Relaxed crystal structures

PbAl2O4 (Ama2), relaxed in r2SCAN+rVV10:
{"group": "Ama2", "cell": {"a": 8.426, "b": 9.208, "c": 5.058}, "sites": [["Pb", "4b", 0.25, 0.0265, 0.49], ["Al", "8c", 0.0541, 0.1721, 0.0219], ["O", "4a", 0, 0, 0.1349], ["O", "8c", 0.056, 0.1897, 0.6764], ["O", "4b", 0.25, 0.1863, 0.1426]]}

SrPbO2 (Cc), relaxed in r2SCAN+rVV10:
{"group": "Cc", "cell": {"a": 11.589, "b": 5.315, "c": 5.131, "beta": 117.61}, "sites": [["Pb", "4a", 0.014, 0.2517, 0.014], ["Sr", "4a", 0.2616, 0.2478, 0.7623], ["O", "4a", 0.0132, 0.1634, 0.4505], ["O", "4a", 0.2376, 0.2603, 0.2441]]}

SrPbO2 (Cm), relaxed in r2SCAN+rVV10:
{"group": "Cm", "cell": {"a": 6.355, "b": 3.647, "c": 7.335, "beta": 125.45}, "sites": [["Sr", "2a", 0, 0, 0], ["Pb", "2a", 0.0287, 0, 0.4998], ["O", "2a", 0.488, 0, 0.2364], ["O", "2a", 0.5071, 0, 0.7647]]}

BaPbO2 (Cc), relaxed in r2SCAN+rVV10:
{"group": "Cc", "cell": {"a": 12.116, "b": 5.525, "c": 5.392, "beta": 118.63}, "sites": [["Pb", "4a", 0.014, 0.2458, 0.014], ["Ba", "4a", 0.2627, 0.2458, 0.7679], ["O", "4a", 0.0109, 0.1452, 0.4127], ["O", "4a", 0.2222, 0.2668, 0.2323]]}

BaPb2O3 (Cm), relaxed in r2SCAN+rVV10:
{"group": "Cm", "cell": {"a": 6.521, "b": 11.023, "c": 3.808, "beta": 122.17}, "sites": [["Ba", "2a", 0.146, 0, 0.47], ["Pb", "4b", 0.1393, 0.3362, 0.3963], ["O", "2a", 0.624, 0, -0.0201], ["O", "4b", 0.2357, 0.1689, 0.0648]]}

PbHfO3 (R3m), relaxed in r2SCAN+rVV10:
{"group": "R3m", "cell": {"a": 5.838, "c": 7.235}, "sites": [["Pb", "3a", 0, 0, 0.575], ["Hf", "3a", 0, 0, 0.0265], ["O", "9b", -0.1748, 0.1748, 0.1626]]}

Pb2HfO4 (Aea2), relaxed in r2SCAN+rVV10:
{"group": "Aea2", "cell": {"a": 5.863, "b": 12.869, "c": 5.792}, "sites": [["Hf", "4a", 0, 0, 0.03], ["Pb", "8b", 0.0258, 0.3471, 0.0633], ["O", "8b", 0.2553, 0.0145, 0.2627], ["O", "8b", -0.0638, 0.161, -0.0142]]}

PbSO3 (R3m), relaxed in r2SCAN+rVV10:
{"group": "R3m", "cell": {"a": 5.504, "c": 8.79}, "sites": [["Pb", "3a", 0, 0, 0.53], ["S", "3a", 0, 0, -0.0238], ["O", "9b", -0.1471, 0.1471, 0.0513]]}

SrSO3 (R3m), relaxed in r2SCAN+rVV10:
{"group": "R3m", "cell": {"a": 5.322, "c": 8.976}, "sites": [["Sr", "3a", 0, 0, 0.53], ["S", "3a", 0, 0, 0.0127], ["O", "9b", -0.1517, 0.1517, 0.0849]]}
